Relaxed surfaces of CsC15Nb30O6 (C2/m)

Miller indices refer to the conventional cell with roughly a = 5.4 Å, b = 9.4 Å, c = 29.8 Å, beta = 93.5°. A slab's termination, or an adsorbate's site, needn't be the most stable one. Unless it was free, the lattice is the bulk crystal's, which may come from another functional.

A (001) slab (30 C, 2 Cs, 60 Nb and 12 O atoms), relaxed in r2SCAN:
104
Lattice="5.4154 0 0 0.0162 9.3704 0 0 0 46.2095" pbc="T T F"
Cs 4.608 1.567 8.52
O 3.647 0.001 10.689
O 0.967 1.554 10.726
O 3.64 3.116 10.708
O 0.954 4.768 10.846
O 3.482 6.229 10.816
O 0.968 7.7 10.788
Nb 5.283 6.245 11.736
Nb 2.754 7.942 11.772
Nb 0.036 0.024 11.922
Nb 2.783 1.557 11.909
Nb 5.409 3.028 11.915
Nb 2.741 4.539 11.856
C 1.82 3.108 13.137
C 4.522 4.678 13.092
C 4.536 7.783 13.083
C 1.838 9.343 13.126
Nb 1.007 1.599 14.383
Nb 3.625 3.119 14.391
Nb 0.807 4.627 14.376
Nb 3.709 6.289 14.369
Nb 0.932 7.767 14.362
Nb 3.56 9.302 14.379
C 2.726 1.542 15.706
C 0.021 3.114 15.704
C 5.423 6.23 15.69
C 2.73 7.795 15.692
Nb 4.518 1.572 16.895
Nb 1.81 3.087 16.944
Nb 4.552 4.672 16.938
Nb 1.812 6.247 16.88
Nb 4.524 7.77 16.929
Nb 1.856 9.353 16.94
C 0.021 9.36 18.149
C 2.719 4.682 18.15
Nb 0.918 1.579 19.374
Nb 3.632 3.097 19.381
Nb 0.89 4.685 19.375
Nb 3.632 6.264 19.376
Nb 0.931 7.781 19.38
Nb 3.607 9.367 19.372
C 2.712 1.556 20.624
C 0.01 3.12 20.625
C 5.426 6.243 20.626
C 2.724 7.807 20.625
Nb 4.505 1.581 21.87
Nb 1.802 3.102 21.872
Nb 4.544 4.681 21.871
Nb 1.803 6.267 21.868
Nb 4.516 7.787 21.871
Nb 1.844 9.368 21.871
C 0 0 23.105
C 2.716 4.685 23.105
Nb 3.588 0.002 24.338
Nb 0.916 1.583 24.338
Nb 3.628 3.104 24.341
Nb 0.888 4.689 24.338
Nb 3.629 6.269 24.338
Nb 0.926 7.789 24.34
C 2.708 1.564 25.585
C 0.006 3.127 25.583
C 5.422 6.25 25.585
C 2.72 7.814 25.586
Nb 1.825 0.003 26.837
Nb 4.501 1.589 26.829
Nb 1.8 3.107 26.833
Nb 4.542 4.686 26.834
Nb 1.8 6.273 26.828
Nb 4.514 7.791 26.835
C 5.411 0.01 28.061
C 2.712 4.688 28.059
Nb 3.576 0.018 29.27
Nb 0.907 1.6 29.281
Nb 3.62 3.123 29.33
Nb 0.88 4.699 29.272
Nb 3.621 6.284 29.265
Nb 0.914 7.799 29.314
C 2.702 1.575 30.518
C 0.009 3.14 30.519
C 5.411 6.257 30.506
C 2.706 7.828 30.503
Nb 1.871 0.068 31.831
Nb 4.5 1.603 31.847
Nb 1.722 3.081 31.841
Nb 4.625 4.743 31.834
Nb 1.807 6.252 31.818
Nb 4.424 7.772 31.826
C 3.594 0.027 33.083
C 0.896 1.587 33.126
C 0.909 4.693 33.118
C 3.612 6.263 33.072
Nb 0.022 6.343 34.294
Nb 2.648 7.813 34.301
Nb 5.396 9.347 34.288
Nb 2.677 1.428 34.438
Nb 2.691 4.832 34.354
Nb 0.149 3.125 34.473
O 4.464 1.67 35.421
O 1.95 3.141 35.393
O 4.478 4.602 35.363
O 1.768 -0.001 35.52
O 1.792 6.255 35.501
O 4.465 7.816 35.483
Cs 0.823 7.804 37.69

A (133) slab (60 C, 4 Cs, 120 Nb and 24 O atoms), relaxed in r2SCAN:
208
Lattice="9.3704 0 0 2.9666 31.1941 0 0 0 27.3292" pbc="T T F"
Nb 10.977 23.627 8.021
O 6.24 20.769 8.12
C 3.129 22.329 8.329
C 9.347 22.458 8.401
Nb 1.047 0.436 8.824
Nb 4.283 0.741 8.788
Nb 7.529 1.105 8.845
C 5.892 30.402 8.901
C 8.948 30.788 8.85
Nb 4.498 21.023 9.002
Nb 7.945 21.139 9.031
Nb 9.179 10.84 9.173
Nb 2.885 10.864 9.154
Nb 10.908 21.088 9.251
C 1.443 9.468 9.412
Nb 3.25 25.983 9.421
Nb 10.708 29.568 9.406
C 7.767 9.407 9.5
O 3.134 19.67 9.542
O 9.288 19.72 9.509
C 11.87 27.86 9.452
Nb 4.521 28.892 9.531
Nb 7.652 29.193 9.582
Nb 6.291 26.263 9.713
C 9.285 1.899 9.813
Cs 10.887 17.03 9.812
C 10.902 24.795 9.786
Nb 9.819 26.756 9.841
O 6.126 13.913 9.926
C 4.844 24.706 9.873
Nb 2.946 8.008 10.117
Nb 6.252 8.079 10.067
O 3.008 14.365 10.061
O 9.319 14.456 10.142
Nb 9.317 8.102 10.195
Nb 1.604 5.609 10.343
Nb 7.67 5.597 10.319
Nb 4.643 5.558 10.356
Nb 3.187 23.27 10.412
C 3.112 4.076 10.544
Nb 7.876 13.338 10.528
Nb 9.368 23.351 10.461
C 6.184 4.108 10.591
Nb 1.469 13.05 10.584
Nb 4.424 13.241 10.601
Nb 6.162 23.278 10.656
C 7.819 27.303 10.685
C 4.719 21.746 10.972
C 7.789 21.81 10.981
Nb 6.171 0.043 11.135
Nb 1.573 2.623 11.064
Nb 4.662 2.667 11.075
Nb 7.779 2.698 11.13
C 3.049 11.621 11.073
C 9.195 11.669 11.07
Nb 6.014 31.156 11.125
Nb -0.001 -0.002 11.235
C 9.299 6.37 11.461
C 10.741 29.779 11.546
Nb 1.454 10.205 11.616
Nb 7.659 10.25 11.594
Nb 3.107 20.395 11.587
Nb 9.359 20.375 11.555
C 4.474 29.575 11.566
Nb 4.504 10.153 11.719
Nb 6.22 20.311 11.822
Nb 2.837 28.121 11.779
Nb 10.927 25.384 11.98
Nb 4.652 25.554 12.029
Nb 6.094 28.13 12.012
Nb 9.224 28.293 12.016
C 3.035 8.67 12.15
C 6.134 8.692 12.077
O 7.767 19.021 12.129
O 10.91 18.966 12.134
Nb 7.814 25.535 12.072
O 4.692 19.01 12.159
C 4.622 0.879 12.397
O 4.613 13.641 12.51
O 7.609 13.647 12.492
Cs 6.186 16.39 12.485
O 1.43 13.659 12.567
C 6.21 24.063 12.573
C 9.342 24.06 12.564
Nb 4.611 7.242 12.666
Nb 1.509 7.277 12.726
Nb 7.692 7.257 12.7
Nb 9.338 4.641 12.784
Nb 3.08 4.677 12.796
Nb 6.22 4.689 12.844
Nb 7.842 22.55 13.001
Nb 2.929 12.3 13.141
Nb 9.261 12.292 13.129
Nb 4.611 22.547 13.062
C 1.54 3.197 13.199
C 7.785 3.18 13.216
Nb 10.84 22.536 13.185
C 3.036 26.44 13.219
Nb 6.156 12.341 13.307
Nb 9.377 1.724 13.642
C 3.082 21.072 13.649
Nb 6.26 1.7 13.661
Nb 3.101 1.776 13.665
C 4.575 10.914 13.68
C 7.679 10.896 13.678
C 9.348 21.091 13.651
Nb 4.556 30.21 13.665
Nb 7.65 30.262 13.687
Nb 10.767 30.286 13.668
Nb 10.871 19.645 14.022
C 4.621 5.547 14.11
Nb 6.186 9.45 14.144
C 6.117 28.789 14.13
C 9.242 28.806 14.113
Nb 4.727 19.686 14.188
Nb 7.766 19.694 14.201
Nb 3.046 9.439 14.267
Nb 9.185 9.436 14.328
Nb 4.576 27.309 14.533
Nb 7.689 27.345 14.545
Nb 10.807 27.297 14.485
Nb 6.148 24.709 14.603
Nb 9.335 24.729 14.629
Nb 3.045 24.745 14.664
C 1.446 7.923 14.756
C 7.685 7.926 14.765
Cs 10.84 15.596 14.844
O 3.044 18.346 14.819
O 6.227 18.327 14.762
O 9.418 18.34 14.837
C 3.035 31.107 14.932
O 2.965 12.976 15.17
O 6.117 13.02 15.195
O 9.26 12.965 15.2
C 4.621 23.316 15.179
Nb 7.802 3.693 15.314
Nb 1.562 3.856 15.317
Nb 3.004 6.432 15.3
Nb 9.213 6.451 15.257
Nb 6.1 6.602 15.349
C 10.893 23.295 15.252
Nb 1.437 11.675 15.507
Nb 4.82 3.865 15.55
Nb 3.152 21.833 15.61
Nb 4.549 11.591 15.743
Nb 9.368 21.737 15.735
Nb 6.202 21.781 15.713
C 6.286 2.208 15.783
C 3.183 2.411 15.763
Nb 7.668 11.611 15.775
C 7.728 25.616 15.869
Nb 4.691 0.794 16.094
Nb 7.89 0.749 16.194
Nb 1.642 0.83 16.204
Nb 9.248 29.288 16.2
C 9.238 10.176 16.348
C 7.832 20.317 16.259
C 4.608 20.366 16.256
Nb 2.994 29.319 16.254
Nb 6.084 29.363 16.266
C 2.937 10.24 16.357
C 9.208 4.683 16.644
Nb 1.494 8.708 16.673
Nb 3.232 18.745 16.728
Nb 6.187 18.936 16.746
C 10.843 27.879 16.738
Nb 9.151 18.648 16.801
C 4.544 27.91 16.785
Nb 7.659 8.635 16.868
Nb 4.469 8.716 16.917
Nb 3.014 26.429 16.973
Nb 6.053 26.378 16.986
Nb 9.357 26.389 17.011
Nb 7.709 23.884 17.134
O 7.708 17.531 17.187
Nb 4.71 23.978 17.213
O 4.649 17.622 17.268
Nb 10.775 23.908 17.262
O 10.901 18.073 17.404
Nb 7.208 5.23 17.489
C 6.125 7.191 17.544
C 2.812 7.28 17.457
Cs 6.14 14.956 17.517
C 7.742 30.087 17.517
Nb 1.366 5.724 17.616
Nb 9.375 2.793 17.747
Nb 3.136 3.095 17.798
O 4.522 12.316 17.788
O 7.739 12.267 17.821
C 9.259 22.58 17.83
Nb 6.319 2.418 17.923
C 5.157 4.126 17.877
Nb 4.406 6.003 17.908
C 6.214 22.518 17.917
Nb 6.119 10.899 18.078
Nb 4.771 21.122 18.176
Nb 7.847 21.146 18.156
Nb 9.082 10.847 18.298
Nb 3.158 10.963 18.327
C 1.765 1.584 18.428
Nb 0.407 0.051 18.541
Nb 3.643 0.356 18.505
C 8.079 1.198 18.479
Nb 9.497 30.881 18.484
C 7.68 9.528 18.928
C 4.528 9.657 19
O 1.417 11.217 19.209
Nb 6.05 8.359 19.308

A (13-1) slab (60 C, 4 Cs, 120 Nb and 24 O atoms), relaxed in r2SCAN:
208
Lattice="9.3704 0 0 2.9478 29.8782 0 0 0 27.7704" pbc="T T F"
O 6.266 12.026 8.415
O 3.155 12.46 8.379
O 9.425 12.501 8.397
Nb 3.017 8.9 8.603
Nb 9.34 8.82 8.666
Nb 10.714 21.029 8.735
Nb 9.224 3.767 8.898
Nb 2.925 4.099 8.919
Nb 5.803 3.609 9.075
Nb 4.546 11.538 9.219
Nb 7.994 11.625 9.2
Nb 12.043 28.678 9.239
C 1.575 7.653 9.348
Nb 1.601 11.44 9.294
Nb 5.677 29.034 9.288
C 4.657 5.304 9.431
C 7.922 7.55 9.421
C 2.89 19.89 9.432
Nb 3.071 23.737 9.406
Nb 9.344 24.065 9.389
Nb 8.498 28.341 9.388
C 1.493 2.633 9.494
C 9.122 19.965 9.452
C 7.754 2.516 9.59
Nb 6.552 23.583 9.612
C 4.615 0.254 9.699
Cs 6.164 15.039 9.708
O 6.012 18.135 9.683
C 4.318 27.497 9.798
C 10.556 27.469 9.929
C 7.697 25.332 9.956
C 4.599 22.628 10.143
C 10.765 22.647 10.122
C 3.158 10.206 10.217
C 9.355 10.23 10.19
Nb 9.469 6.335 10.274
Nb 6.335 6.452 10.31
Nb 3.154 6.5 10.38
Nb 3.223 1.678 10.511
Nb 4.307 18.851 10.454
Nb 7.665 18.948 10.454
Nb 9.43 1.423 10.572
Nb 6.31 1.352 10.663
Nb 10.667 18.961 10.684
Nb 2.864 26.297 10.841
Nb 6.021 26.471 10.782
O 4.762 12.555 10.92
O 7.763 12.61 10.905
O 1.572 12.61 10.985
Nb 7.791 9.027 11.104
Nb 2.971 21.403 11.102
Nb 9.112 21.512 11.113
Nb 9.21 26.337 11.142
Nb 1.614 9.032 11.157
Nb 4.647 9.012 11.267
Nb 1.575 3.998 11.41
Nb 7.783 4 11.355
O 2.936 17.716 11.368
O 9.022 17.752 11.363
Nb 5.937 21.409 11.366
Nb 4.711 4.05 11.477
Nb 4.432 28.868 11.716
Nb 10.679 28.91 11.703
Nb 7.549 28.953 11.798
Nb 9.394 11.483 11.943
Nb 4.512 24.012 11.932
Nb 3.079 11.512 11.96
Nb 10.752 23.894 11.952
Nb 7.597 24.02 12.043
C 6.262 7.717 12.051
Nb 6.279 11.589 12.085
C 4.468 20.102 12.144
C 7.579 20.188 12.137
C 9.376 5.285 12.216
C 3.162 7.761 12.152
C 3.144 2.826 12.39
C 6.242 2.775 12.365
C 9.351 0.32 12.52
Cs 10.78 15.258 12.491
C 6.023 27.694 12.662
C 2.916 25.233 12.799
C 9.114 27.746 12.765
C 7.807 10.336 12.886
C 4.72 10.353 12.9
C 9.162 22.808 12.938
C 6.038 22.803 12.963
Nb 4.723 6.543 13.061
Nb 7.81 6.537 13.072
Nb 1.608 6.571 13.065
Nb 2.892 19.007 13.115
Nb 9.161 19.003 13.085
Nb 1.604 1.587 13.321
Nb 4.679 1.608 13.348
Nb 7.783 1.588 13.327
Nb 6.012 18.985 13.361
Nb 4.487 26.508 13.625
O 3.117 12.789 13.682
O 6.289 12.806 13.679
O 9.409 12.756 13.712
Nb 7.542 26.535 13.677
Nb 10.705 26.5 13.675
Nb 6.333 9.101 13.776
Nb 7.657 21.51 13.821
Nb 3.199 9.14 13.907
Nb 9.323 9.14 13.949
Nb 4.411 21.51 13.863
Nb 10.647 21.55 13.994
Nb 3.123 4.143 14.145
Nb 9.438 4.116 14.093
Nb 6.275 4.151 14.095
O 10.691 17.845 14.091
O 4.493 17.862 14.089
O 7.571 17.895 14.058
Nb 1.597 11.666 14.409
Nb 2.93 29.043 14.422
Nb 6.005 29.064 14.449
Nb 9.197 29.063 14.444
Nb 4.718 11.644 14.655
Nb 7.819 11.648 14.686
Nb 2.886 24.108 14.71
Nb 6.002 24.08 14.706
Nb 9.17 24.114 14.698
C 1.571 7.848 14.808
C 7.818 7.843 14.832
C 2.89 20.298 14.87
C 9.173 20.315 14.884
C 7.866 2.905 15.006
C 4.693 5.418 14.971
C 1.586 2.956 15.108
C 4.681 0.453 15.25
Cs 6.2 15.393 15.279
C 4.466 27.825 15.381
C 10.738 27.876 15.405
C 3.142 10.549 15.627
C 9.401 10.463 15.634
C 4.448 22.889 15.618
C 7.604 25.366 15.554
Nb 9.382 6.631 15.727
Nb 10.701 19.062 15.685
C 10.718 22.934 15.72
Nb 3.097 6.639 15.839
Nb 6.228 6.757 15.818
Nb 4.531 19.139 15.81
Nb 7.585 19.168 15.828
Nb 9.431 1.698 15.972
Nb 6.301 1.741 16.068
Nb 3.177 1.783 16.055
Nb 2.899 26.601 16.293
Nb 1.673 9.242 16.405
O 4.674 12.935 16.402
O 7.958 12.899 16.407
Nb 6.034 26.653 16.36
Nb 9.196 26.651 16.415
Nb 2.963 21.639 16.504
Nb 7.77 4.314 16.628
Nb 5.996 21.619 16.613
Nb 7.868 9.139 16.657
Nb 4.638 9.248 16.668
Nb 9.189 21.624 16.666
O 6.037 18.041 16.785
Nb 4.745 4.354 16.93
O 9.217 18.04 16.866
O 2.848 18.096 16.851
Nb 1.589 4.18 16.989
Nb 6.313 11.69 17.086
Nb 10.669 29.299 17.108
Nb 7.55 29.227 17.199
Nb 9.315 11.703 17.317
Nb 3.302 11.8 17.316
Nb 4.387 28.973 17.26
Nb 4.455 24.151 17.391
Nb 10.644 24.199 17.46
Nb 7.511 24.316 17.496
C 3.011 8.023 17.628
C 6.215 8.004 17.649
C 4.452 20.445 17.553
C 7.625 20.421 17.58
C 6.424 3.181 17.842
C 9.283 5.319 17.815
C 3.291 3.153 17.972
C 9.417 0.519 18.072
O 1.598 12.516 18.087
Cs 10.816 15.612 18.062
Nb 1.057 7.068 18.158
C 9.226 28.135 18.18
C 7.858 10.686 18.319
C 4.72 10.761 18.338
C 9.058 23.101 18.35
C 2.952 25.347 18.339
C 6.116 28.018 18.276
Nb 8.482 2.31 18.382
Nb 7.636 6.586 18.382
Nb 4.539 6.914 18.365
C 6.035 22.998 18.422
Nb 1.932 1.617 18.482
Nb 4.936 1.973 18.532
Nb 6.009 19.211 18.476
Nb 8.986 19.026 18.571
Nb 3.063 19.113 18.552
Nb 11.177 27.042 18.696
Nb 4.684 26.552 18.852
Nb 7.756 26.884 18.872
Nb 6.266 9.622 19.035
Nb 7.64 21.83 19.104
Nb 4.592 21.751 19.167
O 7.555 18.15 19.374
O 4.454 18.191 19.392
O 10.714 18.625 19.355

A (11-2) slab (45 C, 3 Cs, 90 Nb and 18 O atoms), relaxed in r2SCAN with the first 85 atoms held:
156
Lattice="5.4154 0 0 -1.0156 30.7913 0 0 0 32.1621" pbc="T T F"
Nb 1.808 5.936 12.421
Nb 2.598 23.894 12.511
C 1.678 30.327 12.455
Nb 4.39 11.176 12.729
Nb -0.115 29.111 12.746
C 0.799 22.661 12.832
Nb 3.571 3.516 13.041
C 2.683 9.887 13.005
Nb 4.42 21.414 13.116
O 1.751 15.084 13.249
C -0.016 2.324 13.348
Nb 0.885 8.738 13.321
O 2.616 20.355 13.448
Nb 3.482 26.701 13.376
Nb -0.053 14.024 13.58
Nb 1.812 1.131 13.656
C 1.684 25.551 13.692
C 3.568 12.777 13.865
Nb 4.482 6.327 13.951
Nb -0.022 24.263 13.968
C 2.689 5.112 14.242
Nb 1.769 11.545 14.186
Nb 2.559 29.503 14.276
C -0.035 10.276 14.522
Nb 0.897 3.916 14.576
C 4.388 28.316 14.585
Nb 1.66 21.809 14.657
Nb 3.59 9.063 14.809
O 4.46 15.461 14.792
O -0.116 20.755 14.94
Nb 0.807 27.146 14.894
Nb 2.637 14.344 15.025
Nb 4.484 1.523 15.187
Nb 1.767 6.698 15.424
C 0.862 13.164 15.376
C 2.693 0.31 15.479
Cs 3.533 18.3 15.618
Nb 2.497 24.677 15.584
Nb 4.57 11.924 15.651
C -0.026 5.5 15.757
Nb -0.116 29.903 15.812
C 0.789 23.437 15.86
Nb 3.598 4.286 16.049
Nb 4.43 22.256 16.211
Nb 0.845 9.455 16.341
O 1.768 15.846 16.295
O 2.607 21.14 16.443
Nb 3.477 27.538 16.427
Nb -0.009 14.792 16.579
Nb 1.77 1.894 16.659
C 2.679 8.285 16.651
C 1.687 26.325 16.714
C -0.022 0.698 16.994
Nb 4.507 7.098 16.96
Nb -0.117 25.056 17.05
Nb 1.674 12.338 17.268
Nb 2.585 30.273 17.284
C 3.499 23.823 17.37
C -0.033 11.049 17.543
Nb 0.856 4.678 17.58
Nb 1.704 22.576 17.655
O 4.451 16.245 17.787
C 2.683 3.486 17.887
Nb 3.584 9.9 17.86
Nb 0.767 27.863 17.915
O -0.1 21.517 17.987
Nb 2.647 15.186 18.119
Nb 4.511 2.293 18.195
C 4.384 26.713 18.231
C 0.852 13.939 18.404
Nb 1.766 7.489 18.49
Nb 2.677 25.425 18.507
Nb 4.468 12.707 18.725
C -0.027 6.274 18.78
Nb -0.156 30.665 18.815
Nb 3.596 5.077 19.115
C 2.664 11.438 19.061
C 1.672 29.478 19.124
Nb 4.36 22.971 19.196
Nb 0.874 10.224 19.347
O 1.744 16.623 19.331
Nb 3.506 28.308 19.433
O 2.583 21.917 19.479
Nb -0.079 15.506 19.563
Nb 1.769 2.685 19.726
Nb 1.667 9.902 8.31
C 0.006 8.72 8.513
O 4.271 13.856 8.766
Nb 3.732 7.632 8.854
C 0.853 11.58 9.155
Nb 2.684 12.832 9.234
Nb 1.683 5.073 9.509
Nb 4.515 10.356 9.651
C -0.018 3.96 9.807
C 2.694 9.071 9.961
Nb 3.687 2.866 10.076
Nb 0.94 7.79 10.25
Nb -0.096 13.133 10.287
O 1.682 14.218 10.348
O 2.642 19.777 10.376
Nb 4.337 20.694 10.515
Nb 1.692 0.264 10.742
Nb 4.439 5.584 10.841
C 3.566 11.943 10.857
C 4.37 29.982 11.03
Nb 1.866 10.686 11.129
Cs 1.146 17.12 11.133
C 3.407 22.437 11.116
C 2.685 4.333 11.204
Nb -0.201 23.478 11.185
Nb 2.677 28.86 11.335
Nb 0.941 3.042 11.497
O 4.591 14.631 11.734
Nb 1.892 21.101 11.71
Nb 3.562 8.281 11.801
O 0.046 19.879 11.852
Nb 0.712 26.355 12.006
Nb 4.426 0.815 12.065
C -0.02 7.115 12.12
Nb 2.805 13.641 12.056
C 4.366 25.204 12.067
C -0.032 1.468 20.014
Nb 4.432 7.82 19.977
Nb 1.886 13.175 20.057
C 3.731 14.185 20.132
Cs 0.641 19.485 20.073
Nb -0.208 25.873 20.09
Nb 3.562 0.299 20.317
C 2.655 6.687 20.375
C 3.501 24.639 20.392
Nb 0.896 5.462 20.587
Nb 3.649 10.442 20.743
Nb 2.868 15.902 20.752
O 4.559 16.843 20.885
O 0.003 22.325 20.899
Nb 1.77 23.428 20.924
Nb 0.755 28.733 20.963
C -0.06 9.414 21.141
Nb 4.433 3.02 21.222
C 4.379 27.481 21.241
Nb 1.669 8.37 21.346
C 2.646 1.869 21.613
Nb 2.536 26.23 21.627
Nb 0.878 0.642 21.817
Nb 3.649 5.632 22.009
Nb 4.401 23.721 22.001
C 0.805 24.971 22.048
C -0.048 4.623 22.381
Nb 3.39 28.995 22.445
O 2.817 22.697 22.452
Nb 1.664 3.547 22.566
Nb -0.07 26.638 22.911
C 1.638 27.833 22.885
Nb 3.596 0.739 23.225
C 4.343 30.581 23.624
Nb 0.617 29.488 23.86

A (131) slab (60 C, 4 Cs, 120 Nb and 24 O atoms), relaxed in r2SCAN:
208
Lattice="9.3704 0 0 2.9572 30.0593 0 0 0 29.9714" pbc="T T F"
Nb 10.741 21.693 8.329
O 6.036 18.848 8.792
C 2.909 20.448 8.818
C 9.156 20.519 8.854
Nb 3.096 24.238 9.457
Nb 9.375 24.562 9.5
Nb 4.301 19.229 9.645
Nb 6.577 24.054 9.636
Nb 7.732 19.318 9.666
Nb 10.696 19.314 9.895
C 4.626 23.018 9.997
C 10.795 23.038 9.981
Nb 12.067 29.122 10.137
Nb 8.516 28.759 10.228
Nb 5.697 29.465 10.247
C 7.724 25.714 10.273
O 2.935 17.955 10.35
O 9.084 17.991 10.357
C 4.342 27.864 10.489
Nb 9.232 4.017 10.649
C 10.578 27.817 10.61
Nb 2.931 4.344 10.729
Nb 3.004 21.644 10.728
C 4.625 0.416 10.838
Nb 5.814 3.84 10.8
Nb 9.143 21.747 10.76
C 1.5 2.798 11.043
Cs 10.848 15.337 11.04
Nb 5.964 21.62 10.995
C 7.762 2.665 11.116
Nb 3.025 9.135 11.231
Nb 9.339 9.036 11.282
Nb 2.888 26.505 11.311
Nb 6.044 26.686 11.285
C 4.659 5.447 11.437
O 6.262 12.086 11.509
C 4.506 20.168 11.511
C 7.6 20.258 11.52
Nb 9.237 26.493 11.618
O 3.126 12.758 11.664
O 9.42 12.766 11.671
C 7.921 7.661 11.814
C 1.574 7.78 11.755
Nb 9.438 1.421 11.898
Nb 3.23 1.683 11.88
Nb 6.318 1.336 11.972
Nb 10.781 23.947 11.997
Nb 4.542 24.071 11.997
Nb 7.63 24.058 12.103
Nb 1.593 11.486 12.345
Nb 4.519 11.658 12.287
Nb 7.995 11.721 12.299
Nb 2.917 18.934 12.296
Nb 9.185 18.932 12.271
Nb 9.471 6.312 12.441
Nb 6.336 6.426 12.503
Nb 6.039 18.88 12.546
Nb 3.157 6.465 12.572
Nb 4.454 28.888 12.611
Nb 10.7 28.931 12.604
Nb 7.571 28.956 12.707
C 6.067 22.695 12.8
C 9.192 22.709 12.779
C 3.176 10.146 13.047
C 9.341 10.167 13.027
O 7.598 17.672 13.044
Nb 7.789 3.827 13.108
O 4.518 17.637 13.067
O 10.718 17.604 13.052
C 2.941 25.122 13.06
Nb 1.582 3.818 13.164
Nb 4.717 3.857 13.237
C 6.045 27.57 13.344
Nb 7.689 21.273 13.42
Nb 4.436 21.265 13.462
C 9.136 27.603 13.455
C 9.36 0 13.63
Nb 10.678 21.288 13.599
Nb 7.791 8.825 13.728
Nb 1.616 8.833 13.77
Cs 6.142 15.094 13.77
C 6.249 2.446 13.893
C 3.151 2.493 13.927
Nb 4.645 8.78 13.884
O 4.766 12.321 14.144
O 7.752 12.381 14.135
Nb 4.51 26.238 14.09
Nb 10.728 26.219 14.139
Nb 7.564 26.252 14.147
C 9.381 4.949 14.177
O 1.565 12.385 14.226
C 2.921 19.9 14.253
C 9.203 19.916 14.268
C 6.263 7.373 14.437
C 3.161 7.406 14.54
Nb 1.612 1.113 14.635
Nb 7.789 1.113 14.638
Nb 4.686 1.128 14.664
Nb 6.032 23.648 14.736
Nb 2.917 23.682 14.746
Nb 9.2 23.696 14.737
Nb 10.737 18.542 14.821
Nb 3.07 11.126 14.991
Nb 9.398 11.101 14.971
Nb 4.568 18.599 14.981
Nb 7.61 18.624 15
Nb 4.72 6.043 15.226
Nb 7.808 6.029 15.234
Nb 1.605 6.077 15.235
Nb 6.271 11.183 15.151
Nb 2.951 28.597 15.308
Nb 6.026 28.612 15.336
Nb 9.219 28.613 15.333
C 4.477 22.32 15.431
C 10.745 22.352 15.535
C 4.717 9.825 15.718
C 7.805 9.809 15.703
O 6.073 17.34 15.745
Nb 6.28 3.506 15.833
Nb 9.444 3.473 15.824
O 9.256 17.344 15.836
O 2.872 17.404 15.828
C 7.627 24.777 15.794
Nb 3.128 3.487 15.881
C 4.487 27.232 16.045
Nb 2.992 20.945 16.088
C 10.759 27.279 16.079
Cs 1.495 14.631 16.201
Nb 6.021 20.892 16.202
Nb 9.217 20.9 16.244
C 7.648 29.725 16.341
Nb 6.33 8.437 16.372
C 7.872 2.122 16.516
Nb 3.202 8.46 16.509
C 1.592 2.155 16.627
Nb 9.319 8.452 16.551
Nb 2.92 25.868 16.734
Nb 6.056 25.907 16.808
C 4.696 4.603 16.911
O 3.12 12.088 16.905
O 6.29 12.121 16.919
O 9.41 12.053 16.928
C 4.462 19.579 16.925
C 7.667 19.558 16.945
Nb 9.219 25.898 16.864
C 1.571 7.03 17.172
C 7.816 7.016 17.192
Nb 9.437 0.769 17.265
Nb 3.184 0.837 17.36
Nb 6.308 0.794 17.367
Nb 1.599 10.845 17.425
Nb 4.481 23.26 17.399
Nb 10.672 23.299 17.468
Nb 7.537 23.413 17.53
Nb 6.045 18.239 17.626
Nb 4.72 10.791 17.675
Nb 7.823 10.793 17.7
Nb 9.013 18.004 17.672
Nb 3.119 18.067 17.685
Nb 9.378 5.667 17.868
Nb 3.096 5.654 17.974
Nb 6.227 5.778 17.974
Nb 10.69 28.389 18
Nb 4.408 28.043 18.091
Nb 7.57 28.304 18.074
C 6.063 21.945 18.216
C 9.087 22.065 18.157
O 4.512 16.967 18.308
O 7.588 16.959 18.3
Nb 7.771 3.232 18.353
C 9.408 9.467 18.451
C 3.131 9.557 18.46
O 10.746 17.639 18.463
C 2.978 24.278 18.534
Nb 1.593 3.039 18.686
Nb 4.75 3.22 18.66
Nb 4.613 20.59 18.741
Nb 7.669 20.689 18.689
Cs 6.16 14.388 18.932
C 6.137 26.927 18.928
C 9.246 27.06 18.856
Nb 1.674 8.105 18.976
C 3.013 29.309 19.133
Nb 7.865 7.978 19.212
Nb 4.634 8.081 19.243
Nb 4.707 25.381 19.242
Nb 11.194 25.885 19.171
Nb 7.776 25.708 19.322
C 6.43 1.908 19.361
C 3.295 1.862 19.482
O 7.924 11.734 19.615
O 4.703 11.77 19.621
Nb 1.941 0.26 19.724
Nb 8.492 0.966 19.744
C 9.284 4.011 19.698
Nb 4.941 0.603 19.834
C 3.011 6.707 19.974
C 6.213 6.687 19.991
Nb 6.312 10.411 20.077
Nb 1.061 5.672 20.335
Nb 9.276 10.407 20.305
Nb 3.337 10.497 20.326
Nb 7.633 5.163 20.471
Nb 4.542 5.487 20.514
C 7.852 9.207 21.118
C 4.729 9.277 21.153
O 1.602 10.877 21.18
Nb 6.267 8.032 21.642
